Relaxed structures from a DFT study of an O vacancy near the interface of amorphous Al2O3 on amorphous InGa3Zn2O8

They can include metastable forms and reference structures, such as a clean host or a free molecule. Learned potentials proposed many of the starting structures, and made any amorphous part.

A reaction's end (Al52Ga30H2In10O157Zn20, charge +2), relaxed in r2SCAN:
271
Lattice="11 0 0 0 11 0 0 0 25.3497" pbc="T T T"
O 7.857 9.371 0.233
Ga 8.337 3.89 0.266
O 0.299 9.924 0.293
In 2.523 3.914 0.431
Zn 7.476 0.298 0.605
Zn 3.631 0.696 0.7
O 5.614 7.201 0.719
Ga 5.547 5.24 0.939
Ga 9.595 9.113 0.917
Ga 3.458 7.352 0.994
O 8.969 5.464 1.109
O 5.827 3.206 1.202
O 3.694 5.477 1.168
In -0.001 6.209 1.234
O 1.535 7.742 1.201
O 9.002 2.827 1.636
O 3.019 2.313 1.682
Zn 10.943 2.892 1.709
O 3.316 10.11 1.726
O 0.4 1.015 1.786
Zn 1.467 9.712 1.899
O 9.009 10.564 2.119
O 6.275 0.358 2.154
O 0.803 4.489 2.32
O 9.88 7.801 2.316
Ga 6.055 2.096 2.605
Zn 8.319 6.41 2.711
O 6.04 5.506 2.775
O 3.962 7.831 2.773
Ga 10.304 0.388 3.145
O 7.286 7.996 3.092
Zn 8.689 3.685 3.281
Ga 5.651 7.28 3.302
Ga 3.894 9.88 3.436
In 7.314 10.017 3.399
Ga 2.832 2.017 3.453
O 0.396 9.842 3.599
O 4.662 2.549 3.85
Zn 4.783 4.578 3.855
O 0.978 6.74 3.88
Ga 10.732 8.083 3.936
O 7.281 2.449 3.955
O 2.908 0.355 4.136
Ga 1.284 4.84 4.06
O 10.033 1.85 4.3
O 8.758 5.267 4.27
Zn 2.827 7.152 4.29
O 5.464 9.796 4.383
O 1.762 2.956 4.582
O 3.133 5.223 4.661
O 8.642 10.688 4.903
O 2.997 8.914 5.037
O 5.225 7.222 5.146
Zn 1.639 10.332 5.094
Ga 8.341 1.533 5.208
Ga 5.523 2.466 5.53
O 5.918 4.279 5.588
O 10.105 8.028 5.64
Zn 10.738 2.947 5.83
O 0.55 4.731 5.812
Ga 4.685 8.861 5.929
In 7.828 5.03 6.144
O 6.706 1.213 6.178
Zn 4.827 5.853 6.38
O 8.79 2.923 6.479
In 2.485 3.89 6.48
Zn 10.773 6.34 6.577
In 9.107 9.56 6.619
O 4.071 2.441 6.708
O 0.645 10.342 6.699
O 4.599 10.446 6.977
O 7.112 9.146 7.225
Ga 6.372 10.821 7.383
O 0.991 2.548 7.484
O 9.177 5.808 7.452
Zn 1.584 0.696 7.64
O 6.338 5.955 7.642
O 1.295 7.074 7.559
O 3.642 5.109 7.734
O 4.262 8.036 7.735
Ga 0.894 8.803 7.764
O 8.814 0.287 7.959
Ga 4.453 1.901 8.412
In 8.024 2.24 8.398
O 10.126 8.992 8.474
Zn 2.938 6.759 8.628
Ga 3.902 9.764 8.623
O 6.125 1.155 8.725
In 6.192 7.792 8.748
O 3.145 0.711 8.825
Ga 5.467 4.813 8.934
O 2.105 9.417 8.967
Ga 0.355 2.7 9.237
O 7.139 3.963 9.193
Zn 8.751 5.163 9.192
O 9.652 3.246 9.554
O 4.47 3.297 9.608
O 5.487 9.657 9.647
Ga 9.603 10.847 9.609
O 0.248 0.83 9.655
Ga 9.522 7.878 9.818
O 4.925 6.288 9.944
O 7.827 7.205 9.9
O 1.51 3.857 10.125
O 10.183 6.24 10.233
Zn 1.934 0.008 10.276
O 8.248 0.925 10.49
Zn 6.307 0.206 10.553
O 2.364 6.927 10.688
Ga 3.165 3.334 10.874
O 9.69 9.417 10.922
In 0.858 5.568 11.117
O 2.961 9.851 11.386
O 2.607 1.684 11.483
In 8.905 2.633 11.527
Ga 4.342 6.408 11.708
Zn 7.714 6.358 11.683
H 10.783 0.164 11.936
Ga 2.224 8.335 11.96
O 5.379 1.01 12.078
O 8.265 4.533 12.132
O 3.62 4.651 12.084
O 5.995 6.914 12.412
H 0.258 10.815 12.402
O 10.742 2.61 12.477
Zn 3.745 0.135 12.551
Ga 9.763 8.991 12.736
Ga 1.308 1.62 12.791
O 0.54 8.141 12.861
O 3.494 7.508 13.022
O 8.389 7.824 12.953
O 0.426 5.38 13.139
O 8.179 1.706 13.443
O 1.92 0.051 13.55
Ga 6.306 1.738 13.455
Ga 6.636 8.239 13.571
O 6.167 3.575 13.675
Zn 4.284 4.138 13.801
Al 7.825 4.301 13.822
Al 0.066 3.81 13.92
O 6.494 10.04 13.857
O 1.61 2.877 14.017
Al 0.597 6.836 14.132
O 9.752 10.093 14.248
O 9.409 3.97 14.602
Ga 9.27 0.894 14.756
O 7.458 5.729 14.796
Al 3.686 7.492 14.859
O 4.225 5.705 15.018
O 2.016 6.687 15.108
O 3.329 9.285 15.135
O 5.562 1.383 15.173
O 10.271 7.251 15.19
O 5.761 7.659 15.16
Al 1.996 10.472 15.216
Al 6.401 10.815 15.412
O 3.367 3.446 15.584
O 10.539 1.907 15.693
Al 5.862 5.867 15.715
Al 9.973 8.997 15.727
Al 1.627 2.541 15.819
O 0.764 4.238 15.786
Al 2.534 5.106 15.822
Al 8.728 6.53 15.81
O 8.031 0.269 16.024
O 2.347 0.961 16.059
O 8.333 8.302 16.106
O 0.598 9.693 16.07
Al 4.849 2.707 16.253
Al 9.832 3.544 16.384
O 5.868 4.167 16.514
O 5.697 9.786 16.61
Al 6.675 8.282 16.805
Al 4.04 9.301 16.809
O 9.021 5.157 16.92
O 8.142 2.807 16.959
O 3.981 7.566 16.951
O 6.799 6.442 17.192
Al 7.393 4.364 17.399
Al 8.002 1.174 17.588
O 2.581 5.276 17.564
O 2.857 10.174 17.638
O 4.379 1.934 17.718
O 1.613 2.586 17.757
Al 1.101 9.613 17.843
Al 2.734 1.006 17.958
O 10.386 3.459 18.184
Al 2.867 6.927 18.155
O 1.444 7.93 18.224
O 10.313 9.128 18.323
O 6.583 0.586 18.404
Al 1.271 4.329 18.399
O 9.461 0.835 18.505
O 6.96 8.552 18.532
O 0.975 0.252 18.61
Al 0.006 1.82 18.598
O 0.198 5.723 18.616
Al 9.55 5.053 18.983
Al 7.335 6.841 18.985
Al 10.818 7.443 19.021
O 7.602 4.743 19.103
O 9.073 6.842 19.1
Al 5.198 1.525 19.278
Al 9.553 10.293 19.435
Al 6.434 10.002 19.539
O 4.725 9.326 19.573
O 3.418 0.923 19.705
O 3.534 6.762 19.754
O 1.992 4.247 20.092
O 6.028 6.403 20.094
O 6.066 2.846 20.195
O 0.567 1.936 20.284
O 8.057 10.207 20.288
Al 1.095 0.18 20.519
Al 6.221 4.648 20.547
Al 4.962 7.817 20.579
O 2.158 9.73 20.607
O 5.7 0.404 20.664
O 9.895 4.704 20.697
O 0.252 7.472 20.741
Al 3.853 10.444 20.696
Al 3.042 5.497 20.855
O 10.533 10.396 20.852
Al 1.433 3.034 21.284
O 4.468 4.593 21.401
O 6.362 8.678 21.405
Al 6.683 1.695 21.574
Al 0.152 5.806 21.595
Al 1.797 8.162 21.563
O 3.691 8.203 21.86
Al 7.7 9.634 21.931
O 8.361 2.37 21.954
O 7.279 4.891 22.033
O 1.91 6.26 21.963
Al 8.942 4.21 22.116
O 1.115 0.447 22.312
O 2.803 2.458 22.286
O 0.541 4.002 22.418
O 3.973 10.904 22.52
Al 10.715 10.233 22.645
Al 4.242 3.399 22.688
O 7.113 0.142 22.809
O 9.869 5.969 22.849
O 9.183 9.086 22.762
O 5.722 2.463 22.877
Al 2.587 0.84 23.083
O 0.905 8.861 23.06
Al 6.659 5.78 23.437
O 5.085 6.399 23.414
Al 4.284 7.912 23.47
Al 5.452 10.81 23.523
Al 8.759 1.716 23.566
Al 9.34 7.478 23.556
O 10.076 0.564 23.937
O 9.345 3.593 23.927
O 7.657 7.133 24.013
Al 0.109 3.999 24.085
O 5.49 9.129 24.087
O 4.127 3.506 24.45
O 2.972 8.036 24.637
O 2.184 0.584 24.74
Al 5.771 2.598 24.771
O 6.72 4.608 24.823
Al 1.147 8.417 24.795
O 5.215 0.853 24.931
O 7.594 1.967 24.891
O 0.983 5.207 24.996
O 10.352 7.727 24.997
O 0.602 2.643 25.115
Al 6.657 8.198 25.053
Al 0.483 0.786 25.27

A reaction's end (Al52Ga30H2In10O157Zn20, charge +2), relaxed in r2SCAN:
271
Lattice="11 0 0 0 11 0 0 0 25.3497" pbc="T T T"
Ga 8.293 3.904 0.246
O 7.825 9.367 0.206
O 0.269 9.91 0.279
In 2.494 3.906 0.437
Zn 7.46 0.295 0.616
O 5.546 7.205 0.632
Zn 3.579 0.664 0.693
Ga 5.515 5.253 0.944
Ga 9.564 9.105 0.895
Ga 3.464 7.368 0.972
O 3.664 5.479 1.143
O 8.944 5.476 1.063
O 5.805 3.208 1.189
In 10.985 6.21 1.22
O 1.528 7.735 1.166
O 8.966 2.825 1.595
O 2.996 2.288 1.671
Zn 10.91 2.869 1.696
O 3.303 10.056 1.704
O 0.362 0.995 1.773
Zn 1.443 9.69 1.888
O 8.979 10.554 2.098
O 6.258 0.35 2.171
O 0.776 4.471 2.284
O 9.86 7.802 2.292
Ga 6.03 2.096 2.592
Zn 8.283 6.408 2.662
O 6.016 5.535 2.769
O 3.964 7.8 2.79
Ga 10.278 0.359 3.145
O 7.263 7.985 3.078
Zn 8.692 3.667 3.254
Ga 2.831 1.996 3.449
Ga 5.64 7.288 3.419
Ga 3.883 9.829 3.422
In 7.305 10.004 3.416
O 0.392 9.834 3.591
O 4.651 2.558 3.843
O 0.946 6.737 3.832
O 7.262 2.459 3.937
Zn 4.774 4.592 3.863
Ga 10.702 8.08 3.924
Ga 1.253 4.833 4.023
O 2.917 0.322 4.111
O 10.009 1.873 4.247
O 8.768 5.269 4.207
Zn 2.789 7.129 4.291
O 5.452 9.689 4.369
O 1.732 2.935 4.55
O 3.095 5.207 4.596
O 8.7 10.684 4.866
O 2.987 8.877 5.054
Zn 1.647 10.323 5.101
Ga 8.335 1.521 5.17
O 5.245 7.162 5.26
Ga 5.563 2.469 5.504
O 5.955 4.295 5.57
O 10.089 8.035 5.628
Zn 10.783 2.906 5.777
O 0.515 4.737 5.768
Ga 4.658 8.824 5.967
O 6.702 1.14 6.096
In 7.878 5.025 6.083
O 8.774 2.935 6.428
In 2.478 3.898 6.427
Zn 4.882 5.767 6.52
Zn 10.813 6.374 6.562
In 9.175 9.604 6.645
O 4.119 2.491 6.682
O 0.659 10.338 6.701
O 4.594 10.428 6.973
O 7.167 9.164 7.216
O 1.046 2.519 7.391
O 9.179 5.849 7.399
Ga 6.361 10.815 7.396
O 1.293 7.115 7.599
Zn 1.599 0.646 7.749
O 3.517 5.133 7.694
O 6.402 5.809 7.791
O 4.296 8.037 7.818
Ga 0.93 8.843 7.826
O 8.931 0.325 7.968
Ga 4.504 2.006 8.392
In 8.131 2.265 8.353
O 10.173 9.04 8.52
O 6.202 1.268 8.646
Zn 2.939 6.734 8.644
In 6.249 7.803 8.739
Ga 3.944 9.805 8.671
O 3.246 0.791 8.852
O 2.131 9.551 8.989
Ga 0.471 2.774 9.142
Ga 5.71 4.805 9.235
Zn 8.917 5.255 9.168
O 9.77 3.329 9.374
O 0.391 0.908 9.597
O 7.352 3.936 9.564
O 5.62 9.768 9.551
Ga 9.736 10.966 9.649
O 4.568 3.348 9.66
O 7.893 7.301 9.916
Ga 9.592 7.984 9.906
O 1.624 3.937 10.025
O 5.002 6.314 10.022
O 10.27 6.331 10.261
Zn 2.143 0.173 10.408
O 8.336 1.078 10.437
Zn 6.383 0.336 10.491
O 2.421 6.985 10.777
Ga 3.199 3.346 10.902
O 9.795 9.55 10.977
In 0.903 5.553 11.169
In 8.702 2.95 11.301
O 3.19 9.863 11.376
O 2.571 1.779 11.57
Ga 4.264 6.499 11.741
Zn 7.682 6.533 11.708
H 0.286 2.75 11.797
O 5.487 1.035 12.045
Ga 2.261 8.465 12.03
O 10.659 3.43 12.07
O 3.606 4.706 12.092
O 8.252 4.755 12.192
H 0.19 0.49 12.255
O 5.944 7 12.441
Ga 9.822 9.138 12.791
Zn 4.276 10.645 12.836
Ga 1.492 1.069 12.928
O 0.579 8.271 12.933
O 8.344 8.043 12.961
O 3.478 7.595 13.138
O 0.617 5.511 13.231
Ga 6.36 1.791 13.441
O 8.242 1.777 13.404
Ga 6.582 8.277 13.613
O 6.209 3.619 13.658
O 2.473 10.788 13.74
Zn 4.344 4.197 13.768
Al 7.846 4.354 13.84
Al 0.071 3.939 13.879
O 6.072 10.054 13.854
O 1.131 2.501 13.976
Al 0.699 6.97 14.208
O 9.751 10.156 14.347
O 9.427 3.954 14.6
Ga 9.229 0.939 14.783
O 7.477 5.755 14.832
O 4.239 5.726 15.037
Al 3.739 7.519 14.993
O 5.49 1.431 15.129
O 10.294 7.275 15.208
O 5.816 7.663 15.229
O 2.054 6.751 15.263
O 3.294 3.425 15.384
O 3.535 9.204 15.444
Al 2.246 10.374 15.461
Al 6.22 10.837 15.451
O 0.799 4.231 15.67
Al 5.864 5.879 15.749
Al 1.412 2.47 15.779
Al 2.518 5.074 15.79
Al 8.758 6.548 15.831
Al 10.018 9.013 15.792
O 10.434 1.872 15.915
O 7.889 0.312 15.957
O 2.295 1.006 16.084
O 8.366 8.312 16.143
O 0.674 9.644 16.078
Al 4.749 2.739 16.196
Al 9.729 3.524 16.407
O 5.804 4.178 16.513
O 5.737 9.773 16.722
Al 6.72 8.275 16.83
O 9.006 5.155 16.929
O 8.057 2.83 16.961
O 6.824 6.41 17.226
O 4.099 7.462 17.152
Al 4.154 9.214 17.28
Al 7.331 4.399 17.409
O 2.565 5.186 17.55
Al 7.922 1.177 17.55
O 2.8 10.221 17.588
O 4.316 1.984 17.691
O 1.529 2.593 17.749
Al 2.669 1.062 17.938
Al 1.086 9.596 17.859
O 10.32 3.463 18.192
Al 2.827 6.826 18.164
O 1.456 7.916 18.249
O 10.287 9.103 18.277
O 6.524 0.601 18.4
Al 1.239 4.299 18.412
O 9.385 0.811 18.46
Al 10.925 1.804 18.549
O 0.904 0.243 18.592
O 0.189 5.712 18.592
O 6.974 8.52 18.567
Al 9.533 5.035 18.979
Al 7.325 6.806 19.012
Al 10.806 7.422 19.011
O 7.571 4.735 19.122
O 9.065 6.822 19.115
Al 5.145 1.529 19.242
O 4.628 9.307 19.351
Al 9.512 10.283 19.395
Al 6.404 9.972 19.545
O 3.362 0.932 19.669
O 3.476 6.714 19.78
O 1.941 4.237 20.109
O 5.987 6.386 20.097
O 6.028 2.815 20.192
O 0.494 1.932 20.252
O 8.027 10.257 20.272
Al 1.038 0.183 20.485
Al 6.179 4.621 20.549
Al 4.889 7.787 20.491
O 5.599 0.357 20.621
O 2.116 9.739 20.56
O 9.878 4.692 20.692
O 0.234 7.454 20.729
Al 3.814 10.445 20.658
O 10.497 10.359 20.814
Al 2.999 5.463 20.896
O 6.271 8.773 21.222
Al 1.364 3.009 21.276
O 4.429 4.545 21.396
Al 1.758 8.169 21.536
Al 6.641 1.657 21.555
Al 0.127 5.796 21.604
O 3.669 8.267 21.788
O 8.317 2.357 21.945
Al 7.641 9.638 21.89
O 7.241 4.872 22.024
O 1.885 6.271 21.989
Al 8.906 4.202 22.101
O 1.052 0.45 22.28
O 2.742 2.439 22.272
O 0.508 3.998 22.418
O 3.914 10.905 22.497
Al 10.661 10.226 22.614
Al 4.194 3.353 22.678
O 9.119 9.073 22.721
O 7.042 0.129 22.757
O 9.825 5.966 22.833
O 5.67 2.412 22.864
O 0.865 8.868 23.031
Al 2.523 0.823 23.064
O 5.047 6.421 23.286
Al 6.606 5.777 23.412
Al 4.244 7.929 23.411
Al 9.297 7.473 23.537
Al 5.394 10.829 23.501
Al 8.734 1.729 23.561
O 10.029 0.548 23.919
O 9.31 3.585 23.913
O 7.606 7.139 23.969
O 5.476 9.13 24.004
Al 0.078 3.982 24.085
O 4.088 3.483 24.437
O 2.95 8.047 24.594
O 2.139 0.556 24.722
Al 5.726 2.578 24.767
O 6.672 4.622 24.807
Al 1.123 8.416 24.767
O 5.171 0.833 24.935
O 7.547 1.951 24.869
O 0.953 5.192 24.984
O 10.322 7.726 24.968
Al 6.618 8.211 25.013
O 0.567 2.619 25.1
Al 0.443 0.765 25.262

A reaction's end (Al52Ga30H2In10O157Zn20, charge +2), relaxed in r2SCAN:
271
Lattice="11 0 0 0 11 0 0 0 25.3497" pbc="T T T"
O 7.798 9.372 0.191
Ga 8.265 3.929 0.251
O 0.22 9.9 0.264
In 2.458 3.914 0.45
O 5.5 7.214 0.621
Zn 7.472 0.306 0.653
Zn 3.53 0.675 0.692
Ga 5.479 5.264 0.949
Ga 9.523 9.101 0.91
Ga 3.414 7.379 0.979
O 3.627 5.491 1.14
O 8.897 5.5 1.083
O 5.76 3.221 1.187
O 1.481 7.736 1.167
In 10.948 6.204 1.253
O 8.952 2.851 1.585
O 2.949 2.295 1.677
Zn 10.899 2.854 1.721
O 3.257 10.072 1.706
O 0.312 0.974 1.763
Zn 1.395 9.711 1.886
O 8.934 10.559 2.1
O 6.236 0.376 2.18
O 0.748 4.467 2.318
O 9.831 7.811 2.313
Ga 6.026 2.126 2.6
Zn 8.24 6.452 2.689
O 5.982 5.567 2.768
O 3.912 7.825 2.787
O 7.204 8.037 3.059
Ga 10.232 0.36 3.165
Zn 8.697 3.734 3.239
Ga 5.591 7.322 3.409
Ga 3.831 9.85 3.431
Ga 2.824 2.019 3.462
In 7.256 10.045 3.466
O 0.36 9.844 3.595
O 4.641 2.581 3.85
O 7.277 2.522 3.904
Zn 4.755 4.616 3.874
O 0.911 6.729 3.863
Ga 10.681 8.09 3.949
O 2.875 0.343 4.111
Ga 1.245 4.822 4.066
O 10.027 1.912 4.235
O 8.744 5.32 4.224
Zn 2.759 7.146 4.312
O 5.392 9.75 4.406
O 1.743 2.945 4.585
O 3.083 5.225 4.615
O 8.71 10.741 4.851
Ga 8.338 1.594 5.147
O 2.916 8.915 5.058
Zn 1.592 10.389 5.123
O 5.161 7.232 5.232
Ga 5.534 2.512 5.522
O 5.945 4.323 5.577
O 10.079 8.071 5.657
Zn 10.793 2.873 5.848
O 0.525 4.716 5.823
O 6.685 1.166 6.016
Ga 4.558 8.877 6
In 7.875 5.063 6.12
O 8.779 2.957 6.433
In 2.472 3.865 6.494
Zn 4.846 5.822 6.465
Zn 10.825 6.385 6.559
O 4.129 2.476 6.734
In 9.261 9.714 6.664
O 0.603 10.356 6.714
O 4.562 10.491 7.03
O 7.234 9.28 7.244
Ga 6.346 10.872 7.302
O 1.073 2.436 7.445
O 9.209 5.875 7.413
O 1.314 7.117 7.595
O 3.558 5.143 7.69
O 6.401 5.977 7.676
O 4.271 8.104 7.82
Ga 0.941 8.838 7.807
Zn 1.618 0.548 7.949
O 9.105 0.422 7.99
Ga 4.57 2.005 8.442
In 8.196 2.3 8.408
O 6.275 1.244 8.63
O 10.208 9.085 8.583
Zn 2.957 6.733 8.653
In 6.27 7.894 8.701
Ga 3.946 9.868 8.761
O 2.115 9.683 8.894
O 3.319 0.861 9.073
Ga 5.745 4.902 9.091
Ga 0.553 2.766 9.215
Zn 9.001 5.229 9.168
O 7.38 4.047 9.328
O 9.848 3.339 9.409
O 4.696 3.415 9.624
O 5.594 9.741 9.656
Ga 9.83 10.958 9.675
O 0.489 0.933 9.79
O 1.751 3.995 9.902
O 5.001 6.39 9.937
O 7.878 7.399 9.935
Ga 9.6 8.001 9.935
O 10.253 6.344 10.307
Zn 6.498 0.305 10.455
O 8.439 1.09 10.464
Zn 2.252 0.448 10.746
Ga 3.302 3.502 10.809
O 2.358 6.944 10.771
O 9.823 9.548 11.05
In 0.822 5.41 11.228
In 9.123 2.829 11.437
O 3.12 9.873 11.401
Zn 7.745 6.414 11.603
Ga 4.309 6.55 11.665
O 2.867 2.031 11.788
O 10.924 3.566 12.041
O 3.691 4.81 12.039
Ga 2.228 8.408 11.968
O 5.626 0.899 12.056
O 8.317 4.65 12.125
H 0.027 0.286 12.189
O 6.011 6.808 12.447
H 0.25 0.77 12.715
Ga 9.824 9.056 12.842
Zn 4.433 10.454 12.792
O 8.434 7.857 12.986
O 0.615 8.311 12.998
O 3.562 7.658 13.079
O 0.705 5.559 13.337
O 8.412 1.65 13.405
Ga 6.528 1.698 13.39
Ga 2.644 1.838 13.603
Zn 4.622 4.26 13.575
Ga 6.672 8.083 13.603
O 6.388 3.515 13.659
O 2.817 0.046 13.803
Al 0.146 3.905 13.8
Al 7.946 4.358 13.792
O 6.205 9.866 13.82
O 0.923 2.276 14.065
Al 0.702 7.028 14.266
O 9.732 10.033 14.421
O 9.496 3.943 14.633
Ga 9.289 0.807 14.803
O 3.626 3.013 14.759
O 7.471 5.716 14.809
Al 3.778 7.531 14.923
O 4.156 5.618 15.017
O 5.699 1.27 15.077
O 5.74 7.546 15.188
O 2.086 6.859 15.293
O 10.328 7.25 15.337
O 3.531 9.196 15.424
Al 2.287 10.417 15.41
Al 6.355 10.669 15.396
O 1.032 4.164 15.594
Al 2.492 5.182 15.743
Al 5.816 5.785 15.714
Al 8.764 6.495 15.801
Al 1.071 2.359 15.888
O 7.975 0.187 16.011
O 10.314 1.839 16.047
Al 4.858 2.57 16.01
Al 9.997 8.975 15.971
O 0.71 9.668 16.031
O 2.197 1.056 16.087
O 8.281 8.209 16.131
Al 9.508 3.452 16.448
O 5.746 4.097 16.434
O 5.753 9.691 16.679
Al 6.639 8.15 16.841
O 8.898 5.106 16.931
O 7.902 2.775 16.989
O 6.692 6.305 17.245
O 4.119 7.475 17.174
Al 4.149 9.224 17.246
Al 7.203 4.381 17.439
O 2.595 5.182 17.511
O 2.814 10.265 17.545
Al 7.877 1.107 17.556
O 4.306 1.968 17.565
O 1.44 2.59 17.787
Al 1.113 9.614 17.797
Al 2.658 1.093 17.908
Al 2.831 6.838 18.148
O 10.223 9.087 18.088
O 10.187 3.416 18.184
O 1.435 7.924 18.213
O 6.465 0.536 18.37
Al 1.274 4.308 18.396
O 9.328 0.783 18.497
O 0.16 5.669 18.501
O 0.859 0.225 18.581
Al 10.846 1.793 18.596
O 6.921 8.448 18.567
Al 10.792 7.379 18.94
Al 9.495 5 18.951
Al 7.285 6.749 19.028
O 7.519 4.73 19.14
O 9.044 6.799 19.06
Al 5.125 1.521 19.181
O 4.589 9.304 19.341
Al 9.477 10.22 19.35
Al 6.364 9.928 19.533
O 3.361 0.966 19.612
O 3.426 6.704 19.778
O 1.907 4.232 20.101
O 5.936 6.368 20.119
O 5.985 2.807 20.155
O 8 10.193 20.241
O 0.446 1.907 20.273
Al 0.991 0.148 20.474
Al 4.843 7.781 20.495
O 2.112 9.747 20.537
O 5.57 0.355 20.593
Al 6.121 4.606 20.571
Al 3.801 10.478 20.629
O 9.848 4.692 20.67
O 0.222 7.434 20.657
O 10.475 10.275 20.764
Al 2.959 5.462 20.908
O 6.219 8.77 21.214
Al 1.314 3.007 21.277
O 4.375 4.523 21.398
Al 6.593 1.652 21.542
Al 1.73 8.165 21.519
Al 0.08 5.803 21.593
O 3.621 8.238 21.791
O 8.274 2.358 21.935
Al 7.594 9.629 21.88
O 7.199 4.865 22.027
O 1.83 6.264 21.986
Al 8.871 4.209 22.094
O 1 0.406 22.263
O 2.685 2.418 22.265
O 0.458 3.999 22.415
O 3.878 10.908 22.473
Al 10.61 10.198 22.599
O 6.993 0.124 22.731
Al 4.139 3.331 22.683
O 9.073 9.066 22.708
O 9.767 5.982 22.799
O 5.627 2.41 22.851
O 0.812 8.836 23.01
Al 2.469 0.795 23.053
O 5.001 6.409 23.275
Al 6.563 5.776 23.415
Al 4.202 7.918 23.417
Al 9.25 7.473 23.545
Al 5.351 10.83 23.498
Al 8.691 1.734 23.558
O 9.983 0.544 23.896
O 9.27 3.594 23.906
O 7.557 7.143 23.965
O 5.434 9.128 23.994
Al 0.043 3.965 24.092
O 4.041 3.477 24.435
O 2.901 8.046 24.591
O 2.091 0.538 24.71
Al 5.687 2.574 24.772
O 6.639 4.628 24.808
Al 1.072 8.403 24.765
O 5.112 0.839 24.922
O 7.506 1.944 24.867
O 0.901 5.183 24.998
O 10.278 7.712 24.97
Al 6.579 8.223 25.016
O 0.53 2.605 25.097
Al 0.395 0.755 25.257
